Relaxed surfaces of V2FeB2 (P4/mbm)

Miller indices refer to the conventional cell with roughly a = 5.5 Å, c = 3.1 Å. A slab's termination, or an adsorbate's site, needn't be the most stable one. Unless it was free, the lattice is the bulk crystal's, which may come from another functional.

A (201) slab (20 B, 10 Fe and 20 V atoms), relaxed in RPBE:
50
Lattice="5.5839 0 0 0 8.3144 0 0 0 23.7704" pbc="T T F"
B 3.494 3.888 7.344
B 4.882 8.045 7.344
V 3.838 1.668 7.558
V 4.538 5.825 7.558
Fe 5.544 3.509 7.875
Fe 2.832 7.667 7.875
B 2.118 3.045 7.977
B 0.674 7.202 7.978
V 0.924 1.129 8.057
V 1.868 5.286 8.057
B 4.946 1.981 9.395
B 3.43 6.138 9.395
V 3.767 3.897 9.55
V 4.609 8.054 9.551
Fe 2.796 1.539 9.778
Fe 5.58 5.696 9.778
V 0.998 3.354 10.091
V 1.794 7.511 10.091
B 0.645 1.13 10.279
B 2.147 5.287 10.278
B 3.419 0.097 11.422
B 4.957 4.254 11.421
V 4.596 2.017 11.594
V 3.78 6.175 11.594
Fe 2.792 3.83 11.885
Fe 0 7.987 11.885
V 1.804 1.486 12.176
V 0.988 5.643 12.176
B 0.627 3.406 12.349
B 2.165 7.563 12.349
B 3.437 2.373 13.492
B 4.939 6.53 13.492
V 3.79 0.149 13.679
V 4.586 4.307 13.679
Fe 0.004 1.964 13.993
Fe 2.788 6.121 13.993
V 1.817 3.763 14.22
V 0.975 7.92 14.22
B 2.154 1.522 14.375
B 0.638 5.679 14.375
V 3.716 2.374 15.713
V 4.66 6.532 15.713
B 4.91 0.458 15.793
B 3.466 4.615 15.793
Fe 0.04 4.151 15.895
Fe 2.752 8.308 15.895
V 1.046 1.835 16.212
V 1.746 5.992 16.212
B 2.09 3.772 16.426
B 0.702 7.93 16.426

A (201) slab with H added as an adsorbate (40 B, 20 Fe, 1 H and 40 V atoms, net moment 0.5 μB), relaxed in RPBE with the first 52 atoms held:
101
Lattice="5.5839 8.3144 0 -5.5839 8.3144 0 0 0 23.7704" pbc="T T F"
B -2.09 3.888 6.094
B -0.702 8.045 6.094
B 4.882 8.045 6.094
B -2.09 12.203 6.094
V -1.046 5.825 6.308
V -1.746 9.983 6.308
V 3.838 9.983 6.308
V -1.046 14.14 6.308
Fe -0.04 3.509 6.625
Fe -2.752 7.667 6.625
Fe 2.832 7.667 6.625
Fe -0.04 11.823 6.625
B 0.674 7.202 6.728
B -3.466 11.36 6.727
B 2.118 11.36 6.727
B 0.674 15.517 6.728
V 1.868 5.286 6.807
V -4.66 9.443 6.807
V 0.924 9.443 6.807
V 1.868 13.6 6.807
B -0.638 1.981 8.145
B -2.154 6.138 8.145
B 3.43 6.138 8.145
B -0.638 10.296 8.145
V -1.817 3.897 8.3
V -0.975 8.054 8.301
V 4.609 8.054 8.301
V -1.817 12.212 8.3
Fe -0.004 5.696 8.528
Fe -2.788 9.853 8.528
Fe 2.796 9.853 8.528
Fe -0.004 14.011 8.528
V 0.998 3.354 8.841
V -3.79 7.511 8.841
V 1.794 7.511 8.841
V 0.998 11.668 8.841
B 0.645 1.13 9.029
B -3.437 5.287 9.028
B 2.147 5.287 9.028
B 0.645 9.445 9.029
B -0.627 4.254 10.171
B -2.165 8.412 10.172
B 3.419 8.412 10.172
B -0.627 12.569 10.171
V -0.988 2.017 10.344
V -1.804 6.175 10.344
V 3.78 6.175 10.344
V -0.988 10.332 10.344
Fe 0 7.987 10.635
Fe -2.792 12.145 10.635
Fe 2.792 12.145 10.635
Fe 0 16.302 10.635
V 0.988 5.642 10.93
V -3.778 9.8 10.927
V 1.805 9.8 10.926
V 0.989 13.957 10.926
B 0.627 3.407 11.098
B -3.419 7.563 11.099
B 2.165 7.563 11.099
B 0.628 11.72 11.098
B -0.644 6.529 12.246
B -2.149 10.689 12.244
B 3.437 10.689 12.247
B -0.644 14.846 12.24
V -0.999 4.305 12.431
V -1.795 8.464 12.428
V 3.788 8.466 12.429
V -0.999 12.62 12.428
Fe 0.004 1.957 12.721
Fe -2.794 6.122 12.742
Fe 2.787 6.123 12.746
Fe 0.002 10.278 12.741
V 1.816 3.764 12.969
V -4.607 7.922 12.972
V 0.973 7.922 12.969
V 1.816 12.075 12.97
B 0.634 5.671 13.143
B -3.433 9.838 13.129
B 2.151 9.839 13.125
B 0.639 13.994 13.122
B -2.13 4.632 14.509
V -0.927 6.544 14.464
B -0.671 8.781 14.541
B 4.91 8.761 14.531
V -1.87 10.693 14.464
V 3.729 10.689 14.476
B -2.115 12.935 14.534
V -0.922 14.844 14.462
Fe -2.832 8.304 14.634
Fe 2.756 8.305 14.641
Fe 0.041 12.465 14.642
Fe 0.042 4.164 14.682
V 1.033 1.83 14.973
V -3.84 5.994 14.961
V 1.755 6.007 14.967
V 1.055 10.152 14.962
B 2.1 3.772 15.16
B -4.875 7.933 15.177
B 0.704 7.937 15.178
B 2.09 12.098 15.174
H -0.426 2.889 15.683

A (201) slab with H added as an adsorbate (40 B, 20 Fe, 1 H and 40 V atoms, net moment 0.3 μB), relaxed in RPBE with the first 52 atoms held:
101
Lattice="5.5839 8.3144 0 -5.5839 8.3144 0 0 0 23.7704" pbc="T T F"
B -2.09 3.888 6.094
B -0.702 8.045 6.094
B 4.882 8.045 6.094
B -2.09 12.203 6.094
V -1.046 5.825 6.308
V -1.746 9.983 6.308
V 3.838 9.983 6.308
V -1.046 14.14 6.308
Fe -0.04 3.509 6.625
Fe -2.752 7.667 6.625
Fe 2.832 7.667 6.625
Fe -0.04 11.823 6.625
B 0.674 7.202 6.728
B -3.466 11.36 6.727
B 2.118 11.36 6.727
B 0.674 15.517 6.728
V 1.868 5.286 6.807
V -4.66 9.443 6.807
V 0.924 9.443 6.807
V 1.868 13.6 6.807
B -0.638 1.981 8.145
B -2.154 6.138 8.145
B 3.43 6.138 8.145
B -0.638 10.296 8.145
V -1.817 3.897 8.3
V -0.975 8.054 8.301
V 4.609 8.054 8.301
V -1.817 12.212 8.3
Fe -0.004 5.696 8.528
Fe -2.788 9.853 8.528
Fe 2.796 9.853 8.528
Fe -0.004 14.011 8.528
V 0.998 3.354 8.841
V -3.79 7.511 8.841
V 1.794 7.511 8.841
V 0.998 11.668 8.841
B 0.645 1.13 9.029
B -3.437 5.287 9.028
B 2.147 5.287 9.028
B 0.645 9.445 9.029
B -0.627 4.254 10.171
B -2.165 8.412 10.172
B 3.419 8.412 10.172
B -0.627 12.569 10.171
V -0.988 2.017 10.344
V -1.804 6.175 10.344
V 3.78 6.175 10.344
V -0.988 10.332 10.344
Fe 0 7.987 10.635
Fe -2.792 12.145 10.635
Fe 2.792 12.145 10.635
Fe 0 16.302 10.635
V 0.989 5.644 10.931
V -3.78 9.799 10.927
V 1.802 9.798 10.929
V 0.986 13.957 10.923
B 0.627 3.407 11.098
B -3.42 7.563 11.098
B 2.165 7.564 11.102
B 0.627 11.721 11.099
B -0.642 6.534 12.245
B -2.148 10.692 12.24
B 3.437 10.693 12.241
B -0.644 14.847 12.241
V -0.997 4.31 12.427
V -1.794 8.469 12.425
V 3.793 8.469 12.427
V -0.995 12.621 12.428
Fe 0.004 1.973 12.744
Fe -2.794 6.128 12.746
Fe 2.793 6.123 12.743
Fe 0.005 10.279 12.748
V 1.818 3.766 12.969
V -4.607 7.922 12.97
V 0.983 7.916 12.988
V 1.818 12.084 12.969
B 0.64 5.681 13.135
B -3.431 9.841 13.124
B 2.155 9.842 13.126
B 0.639 13.997 13.123
V -0.95 6.532 14.448
B -2.117 4.624 14.543
B -0.665 8.793 14.504
B 4.915 8.78 14.538
V -1.869 10.696 14.461
V 3.715 10.695 14.463
B -2.114 12.934 14.55
V -0.925 14.853 14.462
Fe 0.042 4.145 14.643
Fe -2.825 8.309 14.639
Fe 2.768 8.316 14.631
Fe 0.04 12.474 14.647
V 1.048 1.837 14.964
V -3.845 5.998 14.964
V 1.774 5.983 14.97
V 1.052 10.18 14.965
B 2.092 3.775 15.175
B -4.879 7.938 15.177
B 0.718 7.974 15.208
B 2.094 12.101 15.18
H 0.391 6.943 15.955

A (201) slab with S added as an adsorbate (40 B, 20 Fe, 1 S and 40 V atoms, net moment 0.8 μB), relaxed in RPBE with the first 52 atoms held:
101
Lattice="5.5839 8.3144 0 -5.5839 8.3144 0 0 0 23.7704" pbc="T T F"
B -2.09 3.888 6.094
B -0.702 8.045 6.094
B 4.882 8.045 6.094
B -2.09 12.203 6.094
V -1.046 5.825 6.308
V -1.746 9.983 6.308
V 3.838 9.983 6.308
V -1.046 14.14 6.308
Fe -0.04 3.509 6.625
Fe -2.752 7.667 6.625
Fe 2.832 7.667 6.625
Fe -0.04 11.823 6.625
B 0.674 7.202 6.728
B -3.466 11.36 6.727
B 2.118 11.36 6.727
B 0.674 15.517 6.728
V 1.868 5.286 6.807
V -4.66 9.443 6.807
V 0.924 9.443 6.807
V 1.868 13.6 6.807
B -0.638 1.981 8.145
B -2.154 6.138 8.145
B 3.43 6.138 8.145
B -0.638 10.296 8.145
V -1.817 3.897 8.3
V -0.975 8.054 8.301
V 4.609 8.054 8.301
V -1.817 12.212 8.3
Fe -0.004 5.696 8.528
Fe -2.788 9.853 8.528
Fe 2.796 9.853 8.528
Fe -0.004 14.011 8.528
V 0.998 3.354 8.841
V -3.79 7.511 8.841
V 1.794 7.511 8.841
V 0.998 11.668 8.841
B 0.645 1.13 9.029
B -3.437 5.287 9.028
B 2.147 5.287 9.028
B 0.645 9.445 9.029
B -0.627 4.254 10.171
B -2.165 8.412 10.172
B 3.419 8.412 10.172
B -0.627 12.569 10.171
V -0.988 2.017 10.344
V -1.804 6.175 10.344
V 3.78 6.175 10.344
V -0.988 10.332 10.344
Fe 0 7.987 10.635
Fe -2.792 12.145 10.635
Fe 2.792 12.145 10.635
Fe 0 16.302 10.635
V 0.985 5.641 10.919
V -3.783 9.795 10.93
V 1.805 9.802 10.922
V 0.987 13.961 10.936
B 0.626 3.403 11.098
B -3.425 7.566 11.104
B 2.164 7.562 11.094
B 0.627 11.724 11.102
B -0.642 6.53 12.235
B -2.147 10.69 12.235
B 3.431 10.697 12.237
B -0.639 14.846 12.248
V -0.994 4.303 12.426
V -1.793 8.465 12.426
V 3.792 8.472 12.414
V -0.99 12.622 12.444
Fe 0.006 1.956 12.747
Fe -2.784 6.113 12.712
Fe 2.784 6.12 12.73
Fe 0.007 10.274 12.729
V 1.818 3.765 12.963
V -4.604 7.904 13.03
V 0.979 7.918 12.961
V 1.808 12.084 12.981
B 0.64 5.679 13.117
B -3.43 9.84 13.123
B 2.153 9.841 13.118
B 0.638 13.999 13.16
V -1.865 10.691 14.446
B -2.095 4.609 14.545
V -0.92 6.532 14.45
B -0.661 8.78 14.52
B 4.918 8.818 14.46
V 3.719 10.696 14.454
B -2.143 12.939 14.497
V -0.99 14.873 14.454
Fe 0.045 4.158 14.644
Fe -2.802 8.313 14.621
Fe 2.76 8.301 14.617
Fe 0.038 12.5 14.751
V 1.056 1.875 14.964
V -3.759 5.983 14.991
V 1.736 5.998 14.962
V 1.05 10.15 14.955
B 2.097 3.787 15.172
B 0.71 7.94 15.165
B 2.127 12.065 15.173
B -4.89 8 15.274
S 0.19 14.959 16.521

A (201) slab with S added as an adsorbate (40 B, 20 Fe, 1 S and 40 V atoms, net moment 0.2 μB), relaxed in RPBE with the first 52 atoms held:
101
Lattice="5.5839 8.3144 0 -5.5839 8.3144 0 0 0 23.7704" pbc="T T F"
B -2.09 3.888 6.094
B -0.702 8.045 6.094
B 4.882 8.045 6.094
B -2.09 12.203 6.094
V -1.046 5.825 6.308
V -1.746 9.983 6.308
V 3.838 9.983 6.308
V -1.046 14.14 6.308
Fe -0.04 3.509 6.625
Fe -2.752 7.667 6.625
Fe 2.832 7.667 6.625
Fe -0.04 11.823 6.625
B 0.674 7.202 6.728
B -3.466 11.36 6.727
B 2.118 11.36 6.727
B 0.674 15.517 6.728
V 1.868 5.286 6.807
V -4.66 9.443 6.807
V 0.924 9.443 6.807
V 1.868 13.6 6.807
B -0.638 1.981 8.145
B -2.154 6.138 8.145
B 3.43 6.138 8.145
B -0.638 10.296 8.145
V -1.817 3.897 8.3
V -0.975 8.054 8.301
V 4.609 8.054 8.301
V -1.817 12.212 8.3
Fe -0.004 5.696 8.528
Fe -2.788 9.853 8.528
Fe 2.796 9.853 8.528
Fe -0.004 14.011 8.528
V 0.998 3.354 8.841
V -3.79 7.511 8.841
V 1.794 7.511 8.841
V 0.998 11.668 8.841
B 0.645 1.13 9.029
B -3.437 5.287 9.028
B 2.147 5.287 9.028
B 0.645 9.445 9.029
B -0.627 4.254 10.171
B -2.165 8.412 10.172
B 3.419 8.412 10.172
B -0.627 12.569 10.171
V -0.988 2.017 10.344
V -1.804 6.175 10.344
V 3.78 6.175 10.344
V -0.988 10.332 10.344
Fe 0 7.987 10.635
Fe -2.792 12.145 10.635
Fe 2.792 12.145 10.635
Fe 0 16.302 10.635
V 0.989 5.643 10.922
V -3.778 9.801 10.927
V 1.804 9.8 10.93
V 0.988 13.955 10.927
B 0.629 3.405 11.098
B -3.419 7.563 11.098
B 2.166 7.563 11.097
B 0.625 11.718 11.101
B -0.644 6.529 12.233
B 3.431 10.692 12.244
B -0.647 14.845 12.244
B -2.142 10.693 12.252
V -0.999 4.304 12.424
V -1.795 8.465 12.425
V 3.788 8.469 12.429
V -0.994 12.617 12.443
Fe 0.002 1.965 12.739
Fe -2.797 6.122 12.741
Fe 2.789 6.125 12.739
Fe -0.003 10.274 12.746
V 1.823 3.759 12.966
V -4.611 7.927 12.964
V 0.981 7.923 12.966
V 1.808 12.075 12.972
B 0.64 5.679 13.117
B -3.433 9.843 13.127
B 2.147 9.843 13.135
B 0.637 13.988 13.135
B -2.107 4.628 14.524
V -0.917 6.531 14.454
B -0.663 8.737 14.465
B 4.916 8.789 14.53
V -1.862 10.68 14.53
V 3.706 10.7 14.471
B -2.151 12.966 14.476
V -0.927 14.864 14.462
Fe 0.04 4.157 14.632
Fe -2.83 8.31 14.634
Fe 2.75 8.311 14.634
Fe 0.05 12.539 14.714
V 1.053 1.847 14.964
V -3.825 6.016 14.958
V 1.739 5.997 14.956
V 1.021 10.137 15.029
B 2.125 12.096 15.148
B 2.069 3.802 15.166
B -4.88 7.944 15.172
B 0.706 7.924 15.167
S -0.523 11.179 16.401
